Relaxed structures from a DFT study of As on Ga's site at the As core of the 30° Shockley partial in GaAs (F-43m)

They can include metastable forms and reference structures, such as a clean host or a free molecule. Learned potentials proposed many of the starting structures, and made any amorphous part.

The defect in the dipole's cell (As289Ga287), relaxed in r2SCAN:
576
Lattice="21.4436 -19.6645 0.9696 20.3312 19.6645 -0.8532 0 0 16.0337" pbc="T T T"
As 12.496 9.408 -0.362
Ga 28.759 10.153 -0.31
As 17.196 6.13 -0.185
As 24.154 6.123 -0.152
Ga 19.517 6.939 -0.152
Ga 26.461 6.935 -0.206
As 19.488 9.393 -0.163
As 26.431 9.392 -0.206
Ga 14.831 10.216 -0.234
Ga 21.804 10.205 -0.156
As 14.855 12.677 -0.205
Ga 17.263 3.678 -0.121
Ga 24.222 3.67 -0.099
As 21.798 12.661 -0.122
Ga 17.186 13.489 -0.131
Ga 24.105 13.48 -0.144
As 24.131 15.933 -0.07
Ga 15.216 0.404 0.045
Ga 22.03 0.4 0.042
As 17.251 15.945 -0.045
Ga 19.581 16.779 -0.018
As 12.967 -0.478 0.135
Ga 13.075 -2.946 0.249
Ga 26.864 -2.857 0.235
As 31.645 -3.584 0.394
Ga 31.624 -6.065 0.494
As 10.774 -3.838 0.46
As 8.253 -7.069 0.604
Ga 6.09 -2.895 0.741
Ga 34.001 -2.805 0.861
As 6.138 -0.423 0.858
Ga 3.899 0.445 0.966
As 41.226 -0.423 1.1
Ga 38.936 0.413 1.159
As 4.221 2.887 1.202
As 34.164 -0.364 1.277
Ga 6.582 3.69 1.263
As 6.639 6.147 1.365
Ga 34.49 3.754 1.501
As 34.526 6.198 1.526
As 10.063 -5.815 1.645
Ga 8.984 6.931 1.555
Ga 11.33 10.256 1.616
As 11.438 2.813 1.679
As 32.192 2.997 1.672
As 13.693 6.134 1.719
Ga 29.913 6.983 1.669
As 29.886 9.425 1.705
As 9.574 -0.567 1.77
Ga 13.751 3.679 1.796
Ga 27.682 3.676 1.849
As 27.623 6.133 1.791
Ga 16.021 6.947 1.805
As 16.002 9.403 1.785
As 22.956 9.382 1.845
Ga 18.327 10.214 1.839
Ga 25.264 10.193 1.812
As 18.435 2.856 1.908
As 25.384 2.855 1.909
Ga 20.747 3.668 1.919
As 20.679 6.12 1.862
Ga 22.991 6.93 1.854
As 25.184 12.642 1.872
As 18.338 12.67 1.876
Ga 20.656 13.489 1.897
As 23.222 -0.42 2.045
As 30.045 -0.407 1.953
Ga 25.522 0.402 2.007
As 20.707 15.944 1.98
Ga 23.021 16.776 1.965
As 16.281 -0.416 2.108
Ga 11.778 0.4 2.07
Ga 18.58 0.408 2.065
As 18.732 -16.788 2.205
Ga 21.043 -15.956 2.173
As 21.109 -13.502 2.246
As 21.047 -3.685 2.185
Ga 16.424 -2.867 2.208
Ga 23.359 -2.871 2.188
Ga 16.5 -12.669 2.305
Ga 23.428 -12.683 2.257
As 16.507 -10.22 2.324
As 23.452 -10.227 2.284
Ga 18.814 -9.405 2.282
Ga 25.776 -9.413 2.329
As 18.789 -6.952 2.261
As 25.77 -6.956 2.302
Ga 14.207 -6.14 2.282
Ga 21.101 -6.138 2.25
As 14.126 -3.697 2.311
As 28.055 -3.677 2.282
Ga 30.375 -2.819 2.319
Ga 11.875 -9.499 2.413
Ga 28.095 -6.133 2.375
Ga 9.553 -2.943 2.431
Ga 32.172 0.656 2.375
As 30.451 -10.257 2.482
As 32.794 -6.933 2.534
As 11.922 -7.039 2.591
Ga 7.132 -6.213 2.656
As 7.245 -3.753 2.681
Ga 7.476 0.439 2.747
Ga 35.136 -6.148 2.757
As 35.191 -3.691 2.843
Ga 37.547 -2.888 2.938
As 2.835 -0.423 2.978
Ga 0.55 0.421 3.037
As 37.791 -0.435 3.146
Ga 35.509 0.369 3.241
As 7.793 2.843 3.263
As 35.618 2.859 3.454
Ga 10.174 3.586 3.606
As 10.167 6.072 3.592
Ga 33.381 6.995 3.553
As 12.496 9.407 3.648
Ga 31.087 3.846 3.689
As 31.054 6.261 3.679
Ga 12.495 6.932 3.698
Ga 28.73 10.229 3.733
As 14.931 2.855 3.844
As 28.844 2.862 3.841
As 17.191 6.125 3.826
Ga 26.467 6.944 3.802
As 19.488 9.392 3.846
As 26.43 9.397 3.803
Ga 14.828 10.221 3.777
As 14.846 12.684 3.807
As 21.919 2.853 3.933
Ga 17.257 3.671 3.893
Ga 24.222 3.669 3.908
As 24.16 6.123 3.855
Ga 19.513 6.937 3.859
Ga 21.805 10.207 3.856
As 21.79 12.664 3.901
Ga 17.178 13.49 3.884
Ga 24.09 13.491 3.895
As 24.172 15.949 3.941
Ga 22.064 0.402 4.04
Ga 28.916 0.381 3.979
As 17.233 15.945 3.976
Ga 19.56 16.776 3.999
As 19.769 -0.419 4.06
As 26.63 -0.421 4.056
Ga 15.063 0.41 4.084
As 22.185 -16.782 4.171
Ga 17.58 -15.963 4.227
Ga 24.513 -15.95 4.183
As 17.582 -3.691 4.212
As 24.534 -3.691 4.216
Ga 19.884 -2.87 4.18
As 12.736 -0.432 4.195
As 17.642 -13.505 4.291
As 24.586 -13.496 4.265
Ga 19.952 -12.683 4.258
Ga 26.918 -12.683 4.329
As 19.969 -10.226 4.284
As 26.953 -10.222 4.347
Ga 15.352 -9.414 4.335
Ga 22.284 -9.41 4.284
As 15.312 -6.964 4.314
As 22.269 -6.956 4.263
Ga 17.626 -6.144 4.264
Ga 24.589 -6.144 4.29
Ga 12.937 -2.88 4.308
Ga 26.852 -2.865 4.251
As 13.045 -10.227 4.422
As 29.301 -6.932 4.406
As 31.662 -3.582 4.398
Ga 29.287 -9.405 4.458
Ga 31.631 -6.064 4.499
As 10.637 -3.654 4.521
As 8.375 -6.99 4.616
Ga 10.687 -6.148 4.59
Ga 6.16 -2.897 4.728
As 6.416 -0.433 4.82
Ga 34.042 -2.843 4.853
Ga 4.089 0.419 4.942
Ga 32.258 0.651 4.859
As 41.154 -0.424 5.13
Ga 38.866 0.416 5.202
As 4.249 2.876 5.202
As 34.382 -0.429 5.273
Ga 6.594 3.686 5.264
As 6.648 6.145 5.365
Ga 34.513 3.755 5.479
As 34.537 6.196 5.536
As 32.231 2.976 5.637
Ga 8.989 6.932 5.556
Ga 11.33 10.258 5.624
As 11.387 2.786 5.713
As 13.678 6.114 5.733
Ga 29.906 7.004 5.71
As 29.892 9.441 5.718
Ga 13.726 3.65 5.814
Ga 27.673 3.683 5.828
As 27.619 6.138 5.8
Ga 16.011 6.936 5.814
As 15.997 9.395 5.791
Ga 18.324 10.207 5.848
Ga 25.268 10.197 5.821
As 30.246 -0.35 5.947
As 18.441 2.857 5.915
As 25.377 2.855 5.919
Ga 20.752 3.67 5.926
As 20.684 6.123 5.869
Ga 22.996 6.934 5.859
As 22.96 9.386 5.854
As 25.251 12.648 5.865
As 18.333 12.664 5.886
Ga 20.648 13.488 5.912
Ga 18.597 0.408 6.038
Ga 25.485 0.402 6.046
As 20.713 15.944 5.98
Ga 23.028 16.784 5.961
As 16.306 -0.421 6.057
As 23.195 -0.423 6.073
As 18.718 -16.786 6.217
Ga 21.033 -15.954 6.185
As 21.043 -3.687 6.2
Ga 16.417 -2.874 6.205
Ga 23.354 -2.873 6.201
As 21.104 -13.499 6.255
Ga 16.507 -12.666 6.31
Ga 23.423 -12.675 6.267
As 16.505 -10.216 6.335
As 23.454 -10.22 6.292
Ga 18.814 -9.405 6.292
Ga 25.78 -9.405 6.339
As 18.787 -6.953 6.273
As 25.779 -6.947 6.309
Ga 14.17 -6.162 6.34
Ga 21.1 -6.14 6.259
As 14.125 -3.71 6.282
As 28.079 -3.658 6.286
Ga 30.404 -2.783 6.318
Ga 11.627 0.385 6.272
Ga 11.88 -9.451 6.444
Ga 28.107 -6.12 6.381
As 30.453 -10.257 6.488
As 11.882 -7.013 6.512
As 32.791 -6.931 6.546
Ga 7.222 -6.214 6.648
Ga 9.523 -3.002 6.641
As 7.224 -3.771 6.718
Ga 35.13 -6.145 6.778
As 35.176 -3.687 6.879
As 2.871 -0.414 6.918
Ga 7.351 0.439 6.95
Ga 37.526 -2.876 6.96
Ga 0.581 0.423 6.993
As 37.708 -0.416 7.202
As 9.516 -0.61 7.262
Ga 35.412 0.448 7.332
As 7.758 2.858 7.288
As 35.601 2.906 7.477
Ga 10.149 3.606 7.629
As 10.157 6.085 7.604
Ga 33.379 6.99 7.565
Ga 31.088 3.73 7.674
As 31.074 6.182 7.676
Ga 12.491 6.936 7.707
As 12.495 9.409 7.656
Ga 28.729 10.224 7.738
As 14.951 2.852 7.85
As 28.816 2.886 7.839
As 17.198 6.133 7.833
Ga 26.46 6.937 7.814
As 26.43 9.389 7.811
Ga 14.83 10.217 7.784
As 14.853 12.677 7.814
Ga 29.003 0.441 7.911
As 21.916 2.851 7.944
Ga 17.264 3.682 7.897
Ga 24.221 3.67 7.919
As 24.154 6.122 7.866
Ga 19.519 6.942 7.866
As 19.49 9.395 7.855
Ga 21.806 10.208 7.863
As 21.805 12.662 7.903
Ga 17.182 13.489 7.891
Ga 24.115 13.479 7.884
As 24.138 15.933 7.948
As 26.703 -0.409 8.032
As 17.25 15.945 7.973
Ga 19.58 16.78 8.002
As 19.728 -0.416 8.079
Ga 15.217 0.413 8.067
Ga 22.029 0.399 8.06
As 22.193 -16.782 8.17
Ga 17.581 -15.958 8.242
Ga 24.521 -15.953 8.182
As 17.566 -3.686 8.222
As 24.546 -3.684 8.222
Ga 19.87 -2.867 8.19
As 12.972 -0.459 8.156
As 17.642 -13.501 8.302
As 24.589 -13.498 8.265
Ga 19.952 -12.681 8.269
Ga 26.922 -12.691 8.333
As 19.973 -10.226 8.291
Ga 22.288 -9.408 8.292
As 15.327 -6.961 8.337
As 22.276 -6.953 8.269
Ga 17.63 -6.141 8.281
Ga 24.595 -6.139 8.296
Ga 12.992 -2.921 8.306
Ga 26.865 -2.857 8.251
As 13.037 -10.229 8.441
As 26.953 -10.228 8.355
Ga 15.344 -9.414 8.351
As 29.297 -6.935 8.416
As 31.645 -3.584 8.411
Ga 29.286 -9.409 8.465
Ga 10.732 -6.305 8.538
Ga 31.624 -6.065 8.511
As 10.76 -3.896 8.501
As 8.393 -7.007 8.621
Ga 6.101 -2.9 8.741
Ga 34.001 -2.805 8.877
As 6.141 -0.425 8.878
Ga 3.903 0.445 8.987
As 41.225 -0.422 9.118
Ga 38.935 0.414 9.176
As 4.221 2.887 9.221
As 34.165 -0.363 9.294
Ga 6.582 3.69 9.284
As 6.638 6.147 9.384
Ga 34.492 3.752 9.521
As 34.53 6.193 9.553
Ga 8.983 6.931 9.572
Ga 11.329 10.256 9.634
As 11.43 2.81 9.697
As 32.194 2.995 9.689
As 13.692 6.132 9.737
Ga 29.914 7.001 9.688
As 29.901 9.44 9.715
As 9.585 -0.622 9.787
Ga 13.746 3.676 9.812
As 27.627 6.137 9.807
Ga 16.02 6.947 9.822
As 16.002 9.403 9.802
Ga 25.274 10.203 9.825
As 18.436 2.857 9.925
As 25.386 2.857 9.926
Ga 20.749 3.671 9.936
Ga 27.683 3.68 9.866
As 20.683 6.124 9.879
Ga 22.996 6.937 9.871
As 22.964 9.39 9.862
Ga 18.328 10.214 9.857
As 18.34 12.67 9.896
As 25.272 12.655 9.865
Ga 20.661 13.488 9.917
As 30.045 -0.406 9.971
Ga 25.524 0.404 10.024
As 20.709 15.944 9.997
Ga 23.024 16.776 9.979
As 16.282 -0.417 10.126
As 23.223 -0.419 10.062
Ga 11.768 0.397 10.089
Ga 18.579 0.408 10.083
As 18.731 -16.787 10.222
Ga 21.042 -15.956 10.19
As 21.051 -3.685 10.2
Ga 16.412 -2.871 10.227
Ga 23.362 -2.869 10.204
As 21.108 -13.501 10.263
Ga 16.502 -12.67 10.32
Ga 23.427 -12.682 10.275
As 16.511 -10.224 10.339
As 23.452 -10.226 10.301
Ga 18.817 -9.406 10.298
Ga 25.776 -9.412 10.347
As 18.801 -6.954 10.279
As 25.77 -6.956 10.318
Ga 21.109 -6.138 10.265
As 14.121 -3.71 10.32
As 28.054 -3.678 10.299
Ga 30.375 -2.819 10.337
Ga 14.167 -6.169 10.355
Ga 28.095 -6.133 10.392
Ga 9.564 -3.012 10.433
Ga 32.172 0.656 10.392
As 30.451 -10.257 10.499
Ga 11.893 -9.439 10.481
As 11.877 -7.001 10.536
As 32.792 -6.933 10.552
Ga 7.247 -6.202 10.643
As 7.255 -3.756 10.688
Ga 35.133 -6.148 10.775
Ga 7.498 0.416 10.762
As 35.19 -3.69 10.86
Ga 37.545 -2.888 10.955
As 2.833 -0.424 10.995
Ga 0.549 0.422 11.054
As 37.791 -0.435 11.163
Ga 35.509 0.368 11.259
As 7.797 2.829 11.276
As 35.619 2.856 11.473
Ga 10.172 3.586 11.624
As 10.166 6.071 11.61
Ga 33.383 7.009 11.577
Ga 31.089 3.849 11.703
As 31.059 6.262 11.691
Ga 12.494 6.932 11.715
As 12.495 9.406 11.666
Ga 28.741 10.229 11.743
As 17.193 6.127 11.842
Ga 26.47 6.949 11.818
As 26.438 9.4 11.815
Ga 14.827 10.221 11.794
As 14.846 12.684 11.823
As 14.931 2.855 11.859
As 21.921 2.855 11.949
As 28.845 2.865 11.858
Ga 17.257 3.673 11.909
Ga 24.224 3.672 11.925
As 24.164 6.126 11.872
Ga 19.515 6.939 11.875
As 19.492 9.395 11.863
Ga 21.81 10.21 11.87
As 21.82 12.667 11.908
Ga 17.177 13.49 11.9
Ga 24.135 13.486 11.884
Ga 28.916 0.383 11.996
As 17.233 15.945 11.992
As 24.181 15.946 11.951
Ga 19.56 16.777 12.014
As 19.771 -0.417 12.077
As 26.631 -0.42 12.072
Ga 15.063 0.41 12.099
Ga 22.065 0.404 12.057
As 22.185 -16.781 12.188
Ga 17.58 -15.962 12.244
Ga 24.514 -15.95 12.201
As 17.592 -3.692 12.22
As 24.535 -3.69 12.233
Ga 19.889 -2.868 12.194
As 12.739 -0.436 12.207
As 17.642 -13.504 12.309
As 24.585 -13.496 12.283
Ga 19.951 -12.682 12.275
Ga 26.918 -12.684 12.348
As 19.969 -10.226 12.301
Ga 15.353 -9.411 12.348
Ga 22.284 -9.41 12.301
As 15.346 -6.968 12.335
As 22.272 -6.955 12.28
Ga 17.639 -6.145 12.282
Ga 24.591 -6.143 12.307
Ga 12.944 -2.883 12.316
Ga 26.852 -2.864 12.268
As 26.952 -10.223 12.365
As 29.299 -6.932 12.423
As 31.661 -3.582 12.416
As 13.052 -10.223 12.46
Ga 29.286 -9.405 12.475
Ga 31.629 -6.064 12.517
As 10.652 -3.697 12.504
As 8.437 -6.989 12.607
Ga 10.775 -6.199 12.598
Ga 6.166 -2.899 12.732
As 6.415 -0.437 12.831
Ga 34.041 -2.843 12.871
Ga 32.258 0.651 12.875
Ga 4.089 0.419 12.956
As 41.153 -0.423 13.146
Ga 38.865 0.417 13.219
As 4.251 2.875 13.219
As 34.382 -0.43 13.29
Ga 6.601 3.675 13.28
As 6.649 6.137 13.382
Ga 34.514 3.754 13.497
As 34.54 6.193 13.552
Ga 8.989 6.931 13.573
Ga 11.329 10.258 13.641
As 11.387 2.78 13.73
As 32.231 2.976 13.653
As 13.678 6.112 13.75
Ga 29.919 7.017 13.718
As 29.942 9.453 13.71
Ga 13.725 3.648 13.829
Ga 27.676 3.69 13.844
As 27.628 6.148 13.815
Ga 16.011 6.935 13.83
As 15.998 9.394 13.807
Ga 25.275 10.194 13.829
As 18.442 2.857 13.93
As 25.381 2.859 13.935
Ga 20.753 3.672 13.942
As 20.685 6.124 13.885
Ga 22.998 6.935 13.875
As 22.964 9.389 13.87
Ga 18.325 10.208 13.863
As 25.271 12.646 13.88
As 18.34 12.664 13.897
Ga 20.657 13.487 13.915
As 30.246 -0.349 13.964
As 20.716 15.943 13.993
Ga 23.031 16.782 13.971
As 16.308 -0.425 14.07
As 23.197 -0.421 14.089
Ga 18.598 0.408 14.054
Ga 25.487 0.405 14.062
As 18.717 -16.785 14.235
Ga 21.032 -15.954 14.202
As 21.046 -3.686 14.216
Ga 16.425 -2.879 14.21
Ga 23.355 -2.871 14.218
As 21.103 -13.499 14.273
Ga 16.507 -12.661 14.328
Ga 23.422 -12.675 14.285
As 23.453 -10.219 14.31
Ga 18.812 -9.405 14.31
As 18.798 -6.953 14.291
As 25.778 -6.946 14.328
Ga 14.073 -6.225 14.299
Ga 21.106 -6.139 14.278
As 14.152 -3.75 14.261
As 28.078 -3.658 14.304
Ga 30.403 -2.782 14.335
Ga 11.628 0.375 14.279
As 16.504 -10.214 14.353
Ga 25.778 -9.405 14.356
Ga 11.901 -9.28 14.431
Ga 28.106 -6.119 14.399
As 30.453 -10.258 14.505
As 32.79 -6.931 14.562
Ga 7.24 -6.194 14.585
Ga 9.505 -3.032 14.588
As 11.786 -6.876 14.675
As 7.21 -3.766 14.738
Ga 35.13 -6.145 14.794
As 35.176 -3.687 14.896
As 2.87 -0.416 14.931
Ga 37.526 -2.876 14.976
Ga 0.58 0.423 15.008
Ga 7.357 0.424 14.96
As 37.707 -0.416 15.219
As 9.523 -0.637 15.273
As 7.765 2.846 15.306
Ga 35.412 0.447 15.35
As 35.601 2.905 15.494
Ga 10.153 3.605 15.646
As 10.157 6.083 15.62
Ga 33.376 7.003 15.568
Ga 31.089 3.73 15.689
As 31.075 6.183 15.688
Ga 12.491 6.935 15.723
Ga 29.003 0.442 15.928
As 14.948 2.846 15.866
As 28.817 2.887 15.855
As 26.703 -0.408 16.048
As 21.917 2.852 15.96
As 19.728 -0.416 16.094
As 22.194 -16.782 16.187
Ga 24.522 -15.953 16.197
As 17.568 -3.687 16.235
As 24.545 -3.683 16.239
Ga 19.871 -2.867 16.206
Ga 17.58 -15.956 16.26
As 17.641 -13.5 16.32
As 24.589 -13.498 16.282
Ga 19.951 -12.68 16.287
Ga 26.923 -12.692 16.347
As 19.971 -10.225 16.31
Ga 22.286 -9.407 16.311
As 15.32 -6.958 16.302
As 22.275 -6.953 16.29
Ga 17.623 -6.142 16.287
Ga 24.594 -6.138 16.315
As 13.028 -10.213 16.409
As 26.953 -10.229 16.371
Ga 15.34 -9.407 16.371
As 29.296 -6.935 16.433
Ga 29.286 -9.409 16.482
